Relaxed structures from a DFT study of CHF3 adsorbed on bare α-quartz SiO2(0001), closed by siloxane bridges

They can include metastable forms and reference structures, such as a clean host or a free molecule. Learned potentials proposed many of the starting structures, and made any amorphous part.

A slab (CF3H15O77Si35), relaxed in r2SCAN+rVV10 with the first 56 atoms held:
131
Lattice="12.8783 0 0 -6.4392 11.153 0 0 0 25" pbc="T T F"
O 4.898 0.035 5
H 0.004 0.703 5.009
O 0.299 1.628 5
H 8.283 2.296 5.009
O 8.578 3.221 5
H 3.683 3.89 5.009
O 3.978 4.815 5
H -0.916 5.483 5.009
O -0.621 6.408 5
H 7.363 7.076 5.009
O 7.658 8.001 5
H 2.764 8.669 5.009
O 3.058 9.595 5
H -1.836 10.263 5.009
H 6.634 0.006 5.192
H 2.035 1.599 5.192
H 10.314 3.192 5.192
H 5.714 4.786 5.192
H 1.115 6.379 5.192
H -3.485 7.972 5.192
H 4.794 9.565 5.192
O 7.541 0.274 5.441
O 2.942 1.867 5.441
O -1.658 3.46 5.441
O 6.621 5.053 5.441
O 2.022 6.647 5.441
O -2.578 8.24 5.441
O 5.701 9.833 5.441
Si 4.106 0.968 6.098
Si -0.493 2.562 6.098
Si 7.786 4.155 6.098
Si 3.187 5.748 6.098
Si -1.413 7.341 6.098
Si 6.866 8.935 6.098
Si 2.267 10.528 6.098
O 9.677 0.513 6.697
O 5.077 2.107 6.697
O 0.478 3.7 6.697
O 8.757 5.293 6.697
O 4.157 6.887 6.697
O -0.442 8.48 6.697
O -5.042 10.073 6.697
O -0.869 1.538 7.291
O 7.41 3.131 7.291
O 2.81 4.724 7.291
O -1.789 6.317 7.291
O 6.49 7.911 7.291
O 1.891 9.504 7.291
O -2.709 11.097 7.291
Si 10.744 0.739 7.89
Si 6.144 2.333 7.89
Si 1.545 3.926 7.89
Si -3.054 5.519 7.89
Si 5.224 7.113 7.89
Si 0.625 8.706 7.89
Si -3.974 10.299 7.89
O 6.545 0.881 8.458
O 1.944 2.473 8.457
O 10.223 4.067 8.458
O 5.623 5.66 8.454
O 1.025 7.254 8.457
O -3.572 8.847 8.455
O 4.703 10.439 8.456
O 10.154 1.573 9.134
O 5.549 3.167 9.132
O 0.957 4.762 9.135
O -3.645 6.355 9.133
O 4.635 7.947 9.136
O 0.035 9.541 9.134
O -4.564 11.134 9.134
Si 1.863 1.481 9.719
Si 10.141 3.074 9.72
Si 5.539 4.667 9.715
Si 0.942 6.262 9.719
Si -3.657 7.856 9.717
Si 4.622 9.447 9.718
Si 0.022 11.041 9.719
O 7.706 0.241 10.69
O 0.55 1.585 10.669
O 3.106 1.837 10.689
O 8.829 3.178 10.669
O -1.494 3.429 10.69
O 4.225 4.774 10.663
O 6.784 5.018 10.683
O -0.37 6.366 10.669
O 2.185 6.621 10.689
O 7.908 7.967 10.665
O -2.414 8.209 10.689
O 3.31 9.55 10.67
O 5.864 9.807 10.688
O -1.29 11.147 10.668
Si 7.83 0.32 12.305
Si 0.509 1.435 12.294
Si 3.233 1.913 12.304
Si 8.785 3.026 12.295
Si -1.368 3.504 12.306
Si 4.186 4.62 12.288
Si 6.915 5.097 12.298
Si -0.416 6.213 12.294
Si 2.307 6.69 12.304
Si 7.871 7.806 12.289
Si -2.288 8.286 12.304
Si 3.265 9.401 12.293
Si 5.994 9.88 12.302
Si -1.333 10.994 12.293
O 8.863 1.474 12.708
O 4.267 3.07 12.704
O -0.337 4.661 12.707
O 7.951 6.253 12.69
O 3.341 7.848 12.714
O -1.255 9.442 12.706
O -5.854 11.035 12.708
O 3.759 0.496 12.854
O 6.377 0.599 12.934
O -0.839 2.087 12.854
O 1.779 2.194 12.933
O 7.436 3.681 12.852
O 10.056 3.785 12.934
O 2.842 5.277 12.854
O 5.457 5.389 12.919
O -1.762 6.869 12.854
O 0.856 6.972 12.934
O 6.519 8.459 12.851
O -3.742 8.568 12.932
O 1.92 10.056 12.855
O 4.54 10.146 12.94
H 4.967 7.413 14.533
F 6.54 6.583 15.453
C 5.258 6.981 15.489
F 4.498 5.917 15.78
F 5.128 7.873 16.479

A slab (CF3H15O77Si35), relaxed in r2SCAN+rVV10 with the first 56 atoms held:
131
Lattice="12.8783 0 0 -6.4392 11.153 0 0 0 25" pbc="T T F"
O 4.898 0.035 5
H 0.004 0.703 5.009
O 0.299 1.628 5
H 8.283 2.296 5.009
O 8.578 3.221 5
H 3.683 3.89 5.009
O 3.978 4.815 5
H -0.916 5.483 5.009
O -0.621 6.408 5
H 7.363 7.076 5.009
O 7.658 8.001 5
H 2.764 8.669 5.009
O 3.058 9.595 5
H -1.836 10.263 5.009
H 6.634 0.006 5.192
H 2.035 1.599 5.192
H 10.314 3.192 5.192
H 5.714 4.786 5.192
H 1.115 6.379 5.192
H -3.485 7.972 5.192
H 4.794 9.565 5.192
O 7.541 0.274 5.441
O 2.942 1.867 5.441
O -1.658 3.46 5.441
O 6.621 5.053 5.441
O 2.022 6.647 5.441
O -2.578 8.24 5.441
O 5.701 9.833 5.441
Si 4.106 0.968 6.098
Si -0.493 2.562 6.098
Si 7.786 4.155 6.098
Si 3.187 5.748 6.098
Si -1.413 7.341 6.098
Si 6.866 8.935 6.098
Si 2.267 10.528 6.098
O 9.677 0.513 6.697
O 5.077 2.107 6.697
O 0.478 3.7 6.697
O 8.757 5.293 6.697
O 4.157 6.887 6.697
O -0.442 8.48 6.697
O -5.042 10.073 6.697
O -0.869 1.538 7.291
O 7.41 3.131 7.291
O 2.81 4.724 7.291
O -1.789 6.317 7.291
O 6.49 7.911 7.291
O 1.891 9.504 7.291
O -2.709 11.097 7.291
Si 10.744 0.739 7.89
Si 6.144 2.333 7.89
Si 1.545 3.926 7.89
Si -3.054 5.519 7.89
Si 5.224 7.113 7.89
Si 0.625 8.706 7.89
Si -3.974 10.299 7.89
O 6.547 0.881 8.454
O 1.942 2.472 8.454
O 10.225 4.067 8.457
O 5.623 5.66 8.456
O 1.024 7.253 8.457
O -3.575 8.846 8.455
O 4.706 10.44 8.457
O 10.154 1.574 9.134
O 5.554 3.167 9.134
O 0.956 4.76 9.134
O -3.649 6.352 9.132
O 4.635 7.948 9.135
O 0.034 9.542 9.133
O -4.562 11.133 9.136
Si 1.862 1.481 9.717
Si 10.141 3.074 9.718
Si 5.542 4.668 9.718
Si 0.942 6.261 9.719
Si -3.66 7.853 9.715
Si 4.621 9.448 9.718
Si 0.023 11.043 9.716
O 5.148 0.002 10.663
O 7.705 0.243 10.688
O 0.55 1.583 10.668
O 3.104 1.843 10.686
O 8.829 3.18 10.667
O -1.493 3.428 10.689
O 4.23 4.773 10.668
O 6.786 5.024 10.687
O -0.37 6.365 10.668
O 2.186 6.616 10.689
O 7.906 7.961 10.664
O -2.416 8.203 10.684
O 3.31 9.554 10.668
O 5.865 9.805 10.689
Si 7.831 0.319 12.304
Si 0.506 1.435 12.291
Si 3.234 1.915 12.3
Si 8.786 3.027 12.292
Si -1.369 3.506 12.304
Si 4.189 4.622 12.293
Si 6.913 5.098 12.303
Si -0.412 6.212 12.294
Si 2.312 6.691 12.304
Si 7.867 7.805 12.288
Si -2.282 8.283 12.299
Si 3.264 9.4 12.293
Si 5.988 9.877 12.303
Si -1.328 10.993 12.288
O 8.864 1.475 12.705
O 4.265 3.069 12.706
O -0.335 4.66 12.706
O 7.946 6.255 12.703
O 3.344 7.848 12.705
O -1.247 9.439 12.687
O -5.856 11.034 12.712
O 3.758 0.492 12.845
O 6.376 0.602 12.93
O -0.84 2.088 12.853
O 1.78 2.183 12.937
O 7.439 3.682 12.852
O 10.056 3.786 12.932
O 2.84 5.274 12.853
O 5.459 5.381 12.932
O -1.761 6.867 12.852
O 0.858 6.971 12.933
O 6.526 8.466 12.857
O -3.74 8.571 12.924
O 1.918 10.055 12.853
O 4.536 10.158 12.934
H -4.235 10.516 14.477
F -2.56 9.929 15.406
C -3.838 10.34 15.474
F -4.544 9.395 16.108
F 2.565 0.307 16.207
